Relaxed structures from a DFT study of these cases:
- Ga in place of one Ir atom 0.6 Å below the Si-terminated IrSi(011) surface; axes b < a < c
- Ga in place of one Ir atom 0.8 Å below the Si-terminated IrSi(011) surface; axes b < a < c
- Ga in place of one Ir atom 3.5 Å below the Si-terminated IrSi(011) surface; axes b < a < c

They can include metastable forms, forms that only their symmetry keeps from distorting, and reference structures, such as a clean host or a free molecule. Many lattices were held, and may come from another functional. Learned potentials proposed many of the starting structures, and made any amorphous part.

A slab (1 Ga, 31 Ir and 32 Si atoms), relaxed in rev-vdW-DF2 with the first 20 atoms held:
64
Lattice="9.0045 0 0 -2.1388 8.7468 0 0 0 24.1" pbc="T T F"
Si 1.628 0.965 5.5
Si 7.384 2.563 5.5
Si 5.061 5.339 5.5
Si 1.812 6.936 5.5
Ir 3.87 0.513 6.288
Ir 8.356 0.492 6.288
Ir 2.784 4.865 6.288
Ir 7.303 4.887 6.288
Ir 0.675 2.987 6.55
Ir 5.194 3.008 6.55
Ir -0.377 7.381 6.55
Ir 4.108 7.36 6.55
Si 6.166 0.937 7.338
Si 2.918 2.535 7.338
Si 0.594 5.311 7.338
Si 6.351 6.908 7.338
Si 2.835 0.018 8.418
Si 8.591 1.615 8.418
Si 6.268 4.391 8.418
Si 3.02 5.989 8.418
Ir -0.481 3.932 9.228
Ir 4.005 3.911 9.238
Ir -1.566 8.294 9.246
Ir 2.948 8.31 9.188
Ir 1.887 2.038 9.475
Ir 6.419 2.057 9.461
Ir 0.853 6.423 9.46
Ir 5.325 6.415 9.462
Si 4.155 1.573 10.222
Si -1.422 5.953 10.233
Si 1.807 4.351 10.289
Si 5.225 8.727 10.276
Si 7.511 3.431 11.35
Si 4.235 5.062 11.335
Si 1.953 7.799 11.333
Si 0.798 0.674 11.355
Ir 5.2 2.994 12.124
Ir -0.345 7.327 12.107
Ir 0.709 2.962 12.233
Ir 4.156 7.342 12.197
Ir 3.123 1.077 12.306
Ir 6.526 5.486 12.337
Ir 7.604 1.091 12.398
Ir 2.071 5.442 12.43
Si 5.329 0.626 13.206
Si 3.035 3.38 13.164
Si -0.24 5.03 13.22
Si 6.466 7.774 13.154
Si 5.726 4.037 14.218
Si 3.206 6.621 14.342
Si -0.012 8.425 14.268
Si -0.281 2.358 14.392
Ir 2.141 2.071 14.902
Ir 6.441 1.899 15.113
Ir 0.948 6.249 15.067
Ir 8.884 0.068 15.242
Ir 5.435 6.23 15.17
Ir 4.347 0.026 15.274
Ir 7.835 4.424 15.341
Si 1.165 4.02 15.751
Si 4.451 8.322 15.842
Si 4.218 2.324 15.947
Si -1.225 6.798 15.873
Ga 4.572 4.677 16.839

A slab (1 Ga, 31 Ir and 32 Si atoms), relaxed in rev-vdW-DF2 with the first 20 atoms held:
64
Lattice="9.0045 0 0 -2.1388 8.7468 0 0 0 24.1" pbc="T T F"
Si 1.628 0.965 5.5
Si 7.384 2.563 5.5
Si 5.061 5.339 5.5
Si 1.812 6.936 5.5
Ir 3.87 0.513 6.288
Ir 8.356 0.492 6.288
Ir 2.784 4.865 6.288
Ir 7.303 4.887 6.288
Ir 0.675 2.987 6.55
Ir 5.194 3.008 6.55
Ir -0.377 7.381 6.55
Ir 4.108 7.36 6.55
Si 6.166 0.937 7.338
Si 2.918 2.535 7.338
Si 0.594 5.311 7.338
Si 6.351 6.908 7.338
Si 2.835 0.018 8.418
Si 8.591 1.615 8.418
Si 6.268 4.391 8.418
Si 3.02 5.989 8.418
Ir -0.487 3.939 9.199
Ir 4.007 3.908 9.23
Ir 2.943 8.308 9.195
Ir -1.564 8.297 9.252
Ir 1.877 2.044 9.469
Ir 6.419 2.053 9.453
Ir 0.857 6.422 9.47
Ir 5.322 6.424 9.462
Si 4.143 1.564 10.22
Si -1.414 5.957 10.226
Si 1.802 4.341 10.292
Si 5.225 8.734 10.295
Si 7.538 3.411 11.328
Si 4.233 5.078 11.318
Si 0.819 0.66 11.367
Si 1.97 7.8 11.35
Ir 5.2 2.995 12.053
Ir -0.325 7.322 12.155
Ir 4.18 7.343 12.217
Ir 3.142 1.079 12.333
Ir 0.72 2.948 12.264
Ir 6.55 5.469 12.319
Ir 7.62 1.09 12.432
Ir 2.084 5.436 12.421
Si 5.355 0.645 13.224
Si 3.058 3.384 13.173
Si -0.243 5.002 13.211
Si 6.476 7.755 13.175
Si 5.74 3.992 14.14
Si -0.004 8.482 14.292
Si -0.263 2.368 14.423
Si 3.211 6.593 14.357
Ir 2.161 2.113 14.943
Ir 0.927 6.248 14.992
Ir 5.453 6.213 15.092
Ir 6.479 1.913 15.191
Ir 4.381 0.032 15.278
Ir 8.876 0.073 15.258
Ir 7.824 4.424 15.426
Si 1.181 4.065 15.761
Si -1.208 6.822 15.853
Si 4.46 8.273 15.87
Si 4.233 2.325 15.975
Ga 5.511 4.361 16.816

A slab (1 Ga, 31 Ir and 32 Si atoms), relaxed in rev-vdW-DF2 with the first 20 atoms held:
64
Lattice="9.0045 0 0 -2.1388 8.7468 0 0 0 24.1" pbc="T T F"
Si 1.628 0.965 5.5
Si 7.384 2.563 5.5
Si 5.061 5.339 5.5
Si 1.812 6.936 5.5
Ir 3.87 0.513 6.288
Ir 8.356 0.492 6.288
Ir 2.784 4.865 6.288
Ir 7.303 4.887 6.288
Ir 0.675 2.987 6.55
Ir 5.194 3.008 6.55
Ir -0.377 7.381 6.55
Ir 4.108 7.36 6.55
Si 6.166 0.937 7.338
Si 2.918 2.535 7.338
Si 0.594 5.311 7.338
Si 6.351 6.908 7.338
Si 2.835 0.018 8.418
Si 8.591 1.615 8.418
Si 6.268 4.391 8.418
Si 3.02 5.989 8.418
Ir -0.495 3.928 9.222
Ir 3.99 3.921 9.219
Ir -1.564 8.29 9.224
Ir 2.955 8.303 9.23
Ir 6.395 2.069 9.443
Ir 5.337 6.402 9.43
Ir 1.891 2.035 9.46
Ir 0.832 6.419 9.463
Si 7.408 0.009 10.25
Si 4.142 1.595 10.276
Si 1.802 4.344 10.28
Si -1.444 5.95 10.266
Si 1.901 7.771 11.327
Si 0.839 0.627 11.353
Si 7.536 3.39 11.353
Si 4.286 4.965 11.353
Ir 4.172 7.333 11.989
Ir 0.768 2.935 12.194
Ir -0.33 7.309 12.172
Ir 5.293 2.935 12.253
Ir 7.681 1.04 12.414
Ir 3.167 1.05 12.4
Ir 2.068 5.448 12.434
Ir 6.568 5.441 12.403
Si 5.406 0.575 13.143
Si 3.056 3.369 13.214
Si -0.205 4.978 13.172
Si 6.427 7.697 13.238
Si 3.382 6.733 14.176
Si -0.055 8.407 14.27
Si -0.244 2.419 14.359
Si 5.684 4.065 14.397
Ir 6.488 1.854 15.02
Ir 2.098 1.945 15.059
Ir 5.535 6.308 15.196
Ir 2.194 8.696 15.199
Ir 8.946 0.089 15.287
Ir 3.304 4.516 15.275
Ir -0.985 4.631 15.372
Ga 1.191 6.266 15.369
Si 4.322 2.388 15.827
Si 4.454 8.327 15.893
Si 1.108 3.795 16.081
Si -1.445 6.828 16.276

A slab (1 Ga, 31 Ir and 32 Si atoms), relaxed in rev-vdW-DF2 with the first 20 atoms held:
64
Lattice="9.0045 0 0 -2.1388 8.7468 0 0 0 24.1" pbc="T T F"
Si 1.628 0.965 5.5
Si 7.384 2.563 5.5
Si 5.061 5.339 5.5
Si 1.812 6.936 5.5
Ir 3.87 0.513 6.288
Ir 8.356 0.492 6.288
Ir 2.784 4.865 6.288
Ir 7.303 4.887 6.288
Ir 0.675 2.987 6.55
Ir 5.194 3.008 6.55
Ir -0.377 7.381 6.55
Ir 4.108 7.36 6.55
Si 6.166 0.937 7.338
Si 2.918 2.535 7.338
Si 0.594 5.311 7.338
Si 6.351 6.908 7.338
Si 2.835 0.018 8.418
Si 8.591 1.615 8.418
Si 6.268 4.391 8.418
Si 3.02 5.989 8.418
Ir -0.489 3.93 9.241
Ir 3.998 3.913 9.247
Ir -1.564 8.277 9.234
Ir 2.952 8.305 9.232
Ir 1.887 2.028 9.445
Ir 5.321 6.404 9.44
Ir 6.404 2.065 9.453
Ir 0.839 6.424 9.477
Si 4.138 1.591 10.244
Si 1.802 4.338 10.239
Si 5.252 8.735 10.23
Si -1.449 5.954 10.25
Si 0.783 0.673 11.346
Si 1.864 7.824 11.332
Si 7.453 3.448 11.354
Si 4.233 5.037 11.353
Ir 4.122 7.379 12.037
Ir 0.698 3.005 12.095
Ir -0.382 7.351 12.139
Ir 5.197 2.985 12.18
Ir 3.082 1.117 12.341
Ir 7.607 1.102 12.346
Ir 2.016 5.51 12.359
Ir 6.5 5.487 12.372
Si 5.325 0.632 13.142
Si -0.233 5.058 13.146
Si 2.968 3.423 13.199
Si 6.392 7.768 13.208
Si 3.227 6.765 14.215
Si -0.271 2.377 14.275
Si 5.515 4.096 14.335
Si 0.004 8.42 14.25
Ir 6.44 1.896 14.97
Ir 2.055 1.987 15.058
Ir 5.486 6.364 15.149
Ir 4.305 0.017 15.248
Ir 7.834 4.549 15.208
Ir 8.972 0.085 15.273
Ir 3.223 4.565 15.298
Si 4.473 8.393 15.815
Si 4.27 2.434 15.852
Si 0.973 3.934 15.861
Si -1.308 6.745 16.046
Ga 1.494 6.548 16.343

A slab (1 Ga, 31 Ir and 32 Si atoms), relaxed in rev-vdW-DF2 with the first 20 atoms held:
64
Lattice="9.0045 0 0 -2.1388 8.7468 0 0 0 24.1" pbc="T T F"
Si 1.628 0.965 5.5
Si 7.384 2.563 5.5
Si 5.061 5.339 5.5
Si 1.812 6.936 5.5
Ir 3.87 0.513 6.288
Ir 8.356 0.492 6.288
Ir 2.784 4.865 6.288
Ir 7.303 4.887 6.288
Ir 0.675 2.987 6.55
Ir 5.194 3.008 6.55
Ir -0.377 7.381 6.55
Ir 4.108 7.36 6.55
Si 6.166 0.937 7.338
Si 2.918 2.535 7.338
Si 0.594 5.311 7.338
Si 6.351 6.908 7.338
Si 2.835 0.018 8.418
Si 8.591 1.615 8.418
Si 6.268 4.391 8.418
Si 3.02 5.989 8.418
Ir -0.483 3.934 9.201
Ir -1.561 8.281 9.243
Ir 2.948 8.308 9.224
Ir 4.002 3.923 9.258
Ir 6.415 2.057 9.442
Ir 1.888 2.045 9.453
Ir 0.857 6.426 9.453
Ir 5.318 6.414 9.482
Si 4.144 1.58 10.225
Si -1.413 5.949 10.207
Si 1.798 4.362 10.271
Si 5.232 8.736 10.289
Si 0.813 0.695 11.335
Si 7.503 3.438 11.33
Si 4.229 5.056 11.373
Si 1.966 7.801 11.357
Ir 0.724 3.006 12.134
Ir 5.222 2.964 12.105
Ir -0.33 7.344 12.074
Ir 3.108 1.118 12.343
Ir 6.535 5.472 12.293
Ir 4.173 7.347 12.252
Ir 7.654 1.102 12.401
Ir 2.032 5.501 12.447
Si 3.014 3.397 13.15
Si 6.489 7.761 13.121
Si 5.348 0.661 13.196
Si -0.242 5.065 13.173
Si 5.607 4.071 14.247
Si 0.057 8.409 14.169
Si -0.22 2.427 14.317
Si 2.967 6.775 14.402
Ir 5.422 6.405 14.919
Ir 6.503 1.897 15.027
Ir 8.963 0.099 15.192
Ir 2.027 1.985 15.169
Ir 3.29 4.517 15.192
Ir 4.275 0.085 15.329
Ir 7.845 4.57 15.273
Si 4.356 2.503 15.837
Si 1.045 4.079 15.809
Si 4.453 8.376 15.808
Si -1.483 6.731 16.064
Ga 0.036 8.726 16.873

A slab (1 Ga, 31 Ir and 32 Si atoms), relaxed in rev-vdW-DF2 with the first 20 atoms held:
64
Lattice="9.0045 0 0 -2.1388 8.7468 0 0 0 24.1" pbc="T T F"
Si 1.628 0.965 5.5
Si 7.384 2.563 5.5
Si 5.061 5.339 5.5
Si 1.812 6.936 5.5
Ir 3.87 0.513 6.288
Ir 8.356 0.492 6.288
Ir 2.784 4.865 6.288
Ir 7.303 4.887 6.288
Ir 0.675 2.987 6.55
Ir 5.194 3.008 6.55
Ir -0.377 7.381 6.55
Ir 4.108 7.36 6.55
Si 6.166 0.937 7.338
Si 2.918 2.535 7.338
Si 0.594 5.311 7.338
Si 6.351 6.908 7.338
Si 2.835 0.018 8.418
Si 8.591 1.615 8.418
Si 6.268 4.391 8.418
Si 3.02 5.989 8.418
Ir -0.491 3.923 9.203
Ir 4.011 3.939 9.228
Ir -1.568 8.282 9.186
Ir 2.915 8.324 9.22
Ir 1.916 2.031 9.494
Ir 6.444 2.035 9.472
Ir 0.832 6.408 9.471
Ir 5.313 6.421 9.457
Si 4.187 1.639 10.2
Si 1.796 4.324 10.315
Si -1.438 5.929 10.302
Si 5.238 8.699 10.293
Si 0.824 0.529 11.307
Si 2.128 7.556 11.309
Si 7.671 3.336 11.387
Si 4.38 4.945 11.378
Ir 5.255 2.754 12.195
Ir -0.128 7.38 12.239
Ir 0.943 2.791 12.312
Ir 4.294 7.233 12.331
Ir 7.734 1.017 12.411
Ir 2.131 5.384 12.437
Ga 3.027 1.053 12.546
Ir 6.729 5.34 12.457
Si 3.197 3.444 13.296
Si -0.081 4.88 13.303
Si 6.624 7.694 13.263
Si 5.608 0.558 13.389
Si -0.096 2.201 14.449
Si 5.743 3.857 14.412
Si 3.319 6.585 14.47
Si 0.126 8.186 14.521
Ir 2.261 1.823 14.972
Ir 5.656 6.201 15.074
Ir 6.68 1.721 15.246
Ir 1.086 6.086 15.202
Ir 3.523 4.337 15.426
Ir 7.964 4.253 15.385
Ir -2.068 8.692 15.382
Ir 2.357 8.661 15.371
Si 1.231 3.794 15.946
Si 4.472 2.245 15.956
Si -1.131 6.582 15.985
Si 4.642 8.171 15.965
